Relaxed structures: Pnma Cr3C2(001) on F-43m ZnS(110)

4 cells of Cr3C2(001) on 3 of ZnS(110), with [100] along [001]; the film is strained by +2.1% and −1.1% in the plane and −0.2% along its normal. The learned potential PET-MAD placed the film on the substrate, for up to three pairs of terminations. DFT then relaxed up to 6 Å on each side of the interface, with the rest of the substrate held and the rest of the film rigid, and the same atoms of each slab alone.

The interface (32 C, 48 Cr, 30 S and 30 Zn atoms), relaxed in r2SCAN+rVV10:
140
Lattice="0 5.3705 0 -11.3925 0 0 0 0 43.2" pbc="T T F"
S -7.597 4.121 7.162
S -3.799 4.121 7.162
S -0.002 4.121 7.162
Zn -9.497 3.067 7.728
Zn -5.699 3.067 7.728
Zn -1.902 3.067 7.728
Zn -11.391 5.366 9.103
Zn -7.593 5.366 9.103
Zn -3.796 5.366 9.103
S -9.493 1.343 9.204
S -5.695 1.343 9.204
S -1.898 1.343 9.204
Zn -9.493 2.696 11.11
Zn -5.695 2.696 11.11
Zn -1.898 2.696 11.11
S -11.391 4.047 11.061
S -7.594 4.047 11.061
S -3.796 4.047 11.061
Zn -7.595 0 12.981
Zn -3.797 0 12.981
Zn 0 0 12.981
S -9.494 1.343 12.981
S -5.696 1.343 12.981
S -1.899 1.343 12.981
Zn -9.494 2.685 14.88
Zn -5.696 2.685 14.88
Zn -1.899 2.685 14.88
S -7.595 4.028 14.88
S -3.797 4.028 14.88
S 0 4.028 14.88
Zn -7.595 0 16.779
Zn -3.797 0 16.779
Zn 0 0 16.779
S -9.494 1.343 16.779
S -5.696 1.343 16.779
S -1.899 1.343 16.779
Zn -9.494 2.685 18.677
Zn -5.696 2.685 18.677
Zn -1.899 2.685 18.677
S -7.595 4.028 18.677
S -3.797 4.028 18.677
S 0 4.028 18.677
Zn -3.797 0.084 20.486
S -5.734 1.323 20.556
S -1.86 1.323 20.556
S -9.493 1.372 20.646
Zn -11.337 5.342 20.606
Zn -7.649 5.342 20.606
S -3.796 4.111 22.329
Zn -5.661 2.734 22.358
Zn -1.931 2.735 22.358
S -11.376 3.982 22.499
S -7.609 3.982 22.499
Zn -9.492 2.558 22.718
Zn -3.794 4.936 24.474
S -9.491 1.113 24.638
S -5.389 1.95 24.566
S -2.2 1.95 24.566
Zn -7.028 4.872 24.565
Zn -0.563 4.873 24.565
Cr -3.794 2.796 26.107
Cr -6.594 2.833 26.239
Cr -0.994 2.834 26.239
Cr -9.491 2.726 26.309
Cr -5.27 0.519 26.357
Cr -2.319 0.519 26.357
Cr -10.869 0.636 26.505
Cr -8.113 0.636 26.505
C -10.908 3.97 26.77
C -8.073 3.97 26.769
C -5.212 3.948 26.912
C -2.377 3.948 26.913
C -3.794 1.187 27.62
C -6.645 1.228 27.686
C -0.943 1.228 27.686
C -9.491 1.242 27.805
Cr -9.491 4.627 28.047
Cr -3.794 4.609 28.03
Cr -6.676 4.624 28.063
Cr -0.913 4.624 28.063
Cr -5.223 2.485 28.356
Cr -2.365 2.485 28.356
Cr -10.928 2.554 28.385
Cr -8.053 2.554 28.385
C -10.909 4.76 29.568
C -8.072 4.76 29.568
C -5.222 4.781 29.585
C -2.366 4.781 29.585
Cr -9.491 0.945 29.82
Cr -6.631 0.944 29.808
Cr -3.794 0.949 29.78
Cr -0.958 0.944 29.808
Cr -3.794 3.617 30.34
Cr -9.491 3.61 30.358
Cr -6.632 3.605 30.352
Cr -0.957 3.605 30.352
C -10.919 2.061 30.631
C -8.063 2.061 30.631
C -5.212 2.064 30.632
C -2.377 2.064 30.632
Cr -10.915 5.247 31.767
Cr -8.067 5.247 31.767
Cr -5.218 5.247 31.767
Cr -2.37 5.247 31.767
Cr -9.491 1.918 32.146
Cr -6.643 1.918 32.146
Cr -3.795 1.918 32.146
Cr -0.947 1.918 32.146
C -9.49 3.93 32.373
C -6.642 3.93 32.373
C -3.794 3.93 32.373
C -0.946 3.93 32.373
C -10.913 1.379 33.49
C -8.065 1.379 33.49
C -5.217 1.379 33.49
C -2.369 1.379 33.49
Cr -10.915 3.374 33.719
Cr -8.067 3.374 33.719
Cr -5.219 3.374 33.719
Cr -2.371 3.374 33.719
Cr -9.489 0.014 33.955
Cr -6.641 0.014 33.955
Cr -3.792 0.014 33.955
Cr -0.944 0.014 33.955
C -9.491 3.102 35.279
C -6.643 3.102 35.279
C -3.795 3.102 35.279
C -0.947 3.102 35.279
Cr -10.915 1.602 35.486
Cr -8.067 1.602 35.486
Cr -5.219 1.602 35.486
Cr -2.371 1.602 35.486
Cr -10.916 4.404 35.876
Cr -8.068 4.404 35.876
Cr -5.22 4.404 35.876
Cr -2.372 4.404 35.876
C -9.493 0.379 36.03
C -6.645 0.379 36.03
C -3.796 0.379 36.03
C -0.948 0.379 36.03

The strained slab of Pnma Cr3C2(001) alone (32 C and 48 Cr atoms), relaxed in r2SCAN+rVV10:
80
Lattice="0 5.3705 0 -11.3925 0 0 0 0 23.04" pbc="T T F"
Cr -9.489 2.673 6.672
Cr -6.641 2.673 6.672
Cr -3.793 2.673 6.672
Cr -0.945 2.673 6.672
Cr -10.914 0.645 6.874
Cr -8.065 0.645 6.874
Cr -5.217 0.645 6.874
Cr -2.369 0.645 6.874
C -10.913 3.977 7.082
C -8.065 3.977 7.082
C -5.217 3.977 7.082
C -2.369 3.977 7.082
C -9.489 1.212 8.11
C -6.641 1.212 8.11
C -3.793 1.212 8.11
C -0.945 1.212 8.11
Cr -9.489 4.606 8.368
Cr -6.641 4.606 8.368
Cr -3.793 4.606 8.368
Cr -0.945 4.606 8.368
Cr -10.913 2.553 8.717
Cr -8.065 2.553 8.717
Cr -5.217 2.553 8.717
Cr -2.369 2.553 8.717
C -10.914 4.739 9.887
C -8.066 4.739 9.887
C -5.217 4.739 9.887
C -2.369 4.739 9.887
Cr -9.489 0.931 10.158
Cr -6.641 0.931 10.158
Cr -3.793 0.931 10.158
Cr -0.945 0.931 10.158
Cr -9.489 3.607 10.704
Cr -6.641 3.607 10.704
Cr -3.793 3.607 10.704
Cr -0.945 3.607 10.704
C -10.914 2.055 10.976
C -8.065 2.055 10.976
C -5.217 2.055 10.976
C -2.369 2.055 10.976
Cr -10.914 5.234 12.115
Cr -8.065 5.234 12.115
Cr -5.217 5.234 12.115
Cr -2.369 5.234 12.115
Cr -9.49 1.905 12.494
Cr -6.642 1.905 12.494
Cr -3.793 1.905 12.494
Cr -0.945 1.905 12.494
C -9.489 3.917 12.72
C -6.641 3.917 12.72
C -3.793 3.917 12.72
C -0.945 3.917 12.72
C -10.912 1.366 13.838
C -8.064 1.366 13.838
C -5.216 1.366 13.838
C -2.368 1.366 13.838
Cr -10.914 3.361 14.067
Cr -8.066 3.361 14.067
Cr -5.218 3.361 14.067
Cr -2.37 3.361 14.067
Cr -9.488 0.001 14.303
Cr -6.639 0.001 14.303
Cr -3.791 0.001 14.303
Cr -0.943 0.001 14.303
C -9.49 3.089 15.627
C -6.642 3.089 15.627
C -3.793 3.089 15.627
C -0.945 3.089 15.627
Cr -10.914 1.589 15.834
Cr -8.066 1.589 15.834
Cr -5.218 1.589 15.834
Cr -2.369 1.589 15.834
Cr -10.915 4.391 16.224
Cr -8.067 4.391 16.224
Cr -5.219 4.391 16.224
Cr -2.371 4.391 16.224
C -9.492 0.365 16.378
C -6.643 0.365 16.378
C -3.795 0.365 16.378
C -0.947 0.365 16.378

The interface (32 C, 48 Cr, 30 S and 30 Zn atoms), relaxed in r2SCAN+rVV10:
140
Lattice="0 5.3705 0 -11.3925 0 0 0 0 43.2" pbc="T T F"
S -7.597 4.121 7.183
S -3.799 4.121 7.183
S -0.002 4.121 7.183
Zn -9.497 3.067 7.748
Zn -5.699 3.067 7.748
Zn -1.902 3.067 7.748
Zn -11.391 5.366 9.123
Zn -7.593 5.366 9.123
Zn -3.796 5.366 9.123
S -9.493 1.343 9.224
S -5.695 1.343 9.224
S -1.898 1.343 9.224
Zn -9.493 2.696 11.131
Zn -5.695 2.696 11.131
Zn -1.898 2.696 11.131
S -11.391 4.047 11.081
S -7.594 4.047 11.081
S -3.796 4.047 11.081
Zn -7.595 0 13.001
Zn -3.797 0 13.001
Zn 0 0 13.001
S -9.494 1.343 13.001
S -5.696 1.343 13.001
S -1.899 1.343 13.001
Zn -9.494 2.685 14.9
Zn -5.696 2.685 14.9
Zn -1.899 2.685 14.9
S -7.595 4.028 14.9
S -3.797 4.028 14.9
S 0 4.028 14.9
Zn -7.595 0 16.799
Zn -3.797 0 16.799
Zn 0 0 16.799
S -9.494 1.343 16.799
S -5.696 1.343 16.799
S -1.899 1.343 16.799
Zn -9.494 2.685 18.698
Zn -5.696 2.685 18.698
Zn -1.899 2.685 18.698
S -7.595 4.028 18.698
S -3.797 4.028 18.698
S 0 4.028 18.698
S -9.493 1.321 20.576
S -1.906 1.321 20.575
S -5.699 1.354 20.607
Zn -7.596 5.368 20.601
Zn -3.803 5.368 20.601
Zn -0.003 5.362 20.601
Zn -5.703 2.812 22.427
S -0.007 3.911 22.424
Zn -9.485 2.621 22.489
Zn -1.92 2.619 22.488
S -7.642 4.063 22.525
S -3.763 4.061 22.524
S -9.634 1.197 24.348
S -1.785 1.196 24.349
S -5.707 1.603 24.356
Zn -0.013 5.017 24.403
Zn -7.567 0.01 24.459
Zn -3.849 0.005 24.46
C -0.017 3.758 26.223
Cr -9.916 2.386 26.346
Cr -1.511 2.387 26.346
C -8.513 3.737 26.273
C -2.914 3.738 26.272
Cr -7.062 2.322 26.391
Cr -4.365 2.322 26.389
C -5.713 3.755 26.398
Cr -9.964 4.985 26.805
Cr -1.463 4.986 26.804
Cr -7.142 4.924 26.904
Cr -4.285 4.925 26.904
C -0.017 1.152 27.148
C -8.535 1.135 27.173
C -5.713 1.058 27.194
C -2.893 1.137 27.173
Cr -0.018 3.382 28.305
Cr -5.714 3.342 28.411
Cr -8.59 3.355 28.368
Cr -2.837 3.355 28.367
Cr -9.994 1.356 28.614
Cr -1.433 1.356 28.614
Cr -7.131 1.341 28.651
Cr -4.296 1.341 28.651
C -9.993 4.713 28.845
C -1.435 4.713 28.845
C -7.15 4.685 28.894
C -4.278 4.684 28.894
C -8.573 1.909 29.98
C -5.714 1.906 29.995
C -2.855 1.909 29.98
C -0.018 1.919 29.963
Cr -8.577 5.263 30.194
Cr -5.714 5.254 30.211
Cr -2.851 5.263 30.194
Cr -0.018 5.266 30.18
Cr -9.993 3.245 30.543
Cr -1.435 3.245 30.543
Cr -7.152 3.241 30.559
Cr -4.276 3.241 30.559
C -9.986 0.063 31.722
C -7.138 0.063 31.722
C -4.29 0.063 31.722
C -1.442 0.063 31.722
Cr -8.563 1.616 31.981
Cr -5.715 1.616 31.981
Cr -2.867 1.616 31.981
Cr -0.019 1.616 31.981
Cr -8.562 4.286 32.522
Cr -5.714 4.286 32.522
Cr -2.866 4.286 32.522
Cr -0.018 4.286 32.522
C -9.986 2.746 32.784
C -7.138 2.746 32.784
C -4.29 2.746 32.784
C -1.442 2.746 32.784
Cr -9.987 0.571 33.955
Cr -7.138 0.571 33.955
Cr -4.29 0.571 33.955
Cr -1.442 0.571 33.955
Cr -8.562 2.614 34.35
Cr -5.714 2.614 34.35
Cr -2.866 2.614 34.35
Cr -0.018 2.614 34.35
C -8.566 4.59 34.57
C -5.717 4.59 34.57
C -2.869 4.59 34.57
C -0.021 4.59 34.57
C -9.985 1.982 35.584
C -7.137 1.982 35.584
C -4.289 1.982 35.584
C -1.441 1.982 35.584
Cr -9.991 4.04 35.829
Cr -7.143 4.04 35.829
Cr -4.295 4.04 35.829
Cr -1.447 4.04 35.829
Cr -8.56 0.686 36.016
Cr -5.712 0.686 36.016
Cr -2.864 0.686 36.016
Cr -0.016 0.686 36.016

The strained slab of Pnma Cr3C2(001) alone (32 C and 48 Cr atoms), relaxed in r2SCAN+rVV10:
80
Lattice="0 5.3705 0 -11.3925 0 0 0 0 23.04" pbc="T T F"
C -8.566 3.659 6.716
C -5.718 3.659 6.716
C -2.87 3.658 6.716
C -0.022 3.658 6.716
Cr -9.99 2.327 6.85
Cr -7.142 2.327 6.85
Cr -4.294 2.327 6.85
Cr -1.446 2.327 6.85
Cr -9.99 4.896 7.212
Cr -7.142 4.896 7.212
Cr -4.294 4.896 7.212
Cr -1.446 4.896 7.212
C -8.566 1 7.427
C -5.718 1 7.427
C -2.87 1 7.426
C -0.022 1 7.426
Cr -8.566 3.355 8.769
Cr -5.718 3.355 8.769
Cr -2.87 3.355 8.769
Cr -0.022 3.355 8.769
Cr -9.99 1.326 8.979
Cr -7.142 1.326 8.979
Cr -4.294 1.326 8.979
Cr -1.446 1.326 8.979
C -9.99 4.694 9.232
C -7.142 4.694 9.232
C -4.294 4.694 9.232
C -1.446 4.694 9.232
C -8.566 1.885 10.324
C -5.718 1.885 10.324
C -2.87 1.885 10.324
C -0.022 1.885 10.324
Cr -8.566 5.242 10.55
Cr -5.718 5.242 10.55
Cr -2.87 5.242 10.55
Cr -0.022 5.242 10.55
Cr -9.99 3.213 10.934
Cr -7.142 3.213 10.934
Cr -4.294 3.213 10.934
Cr -1.446 3.213 10.934
C -9.99 0.027 12.082
C -7.142 0.027 12.082
C -4.294 0.027 12.082
C -1.446 0.027 12.082
Cr -8.567 1.58 12.34
Cr -5.719 1.58 12.34
Cr -2.87 1.58 12.34
Cr -0.022 1.58 12.34
Cr -8.566 4.249 12.882
Cr -5.718 4.249 12.882
Cr -2.87 4.249 12.882
Cr -0.022 4.249 12.882
C -9.99 2.709 13.144
C -7.142 2.709 13.144
C -4.293 2.709 13.144
C -1.445 2.709 13.144
Cr -9.99 0.535 14.315
Cr -7.142 0.535 14.315
Cr -4.294 0.535 14.315
Cr -1.446 0.535 14.315
Cr -8.566 2.578 14.71
Cr -5.718 2.578 14.71
Cr -2.87 2.578 14.71
Cr -0.022 2.578 14.71
C -8.569 4.554 14.929
C -5.721 4.554 14.929
C -2.873 4.554 14.929
C -0.025 4.554 14.929
C -9.989 1.945 15.943
C -7.141 1.945 15.943
C -4.293 1.945 15.943
C -1.445 1.945 15.943
Cr -9.995 4.003 16.189
Cr -7.147 4.003 16.189
Cr -4.299 4.003 16.189
Cr -1.451 4.003 16.189
Cr -8.564 0.65 16.376
Cr -5.716 0.65 16.376
Cr -2.868 0.65 16.376
Cr -0.02 0.65 16.376
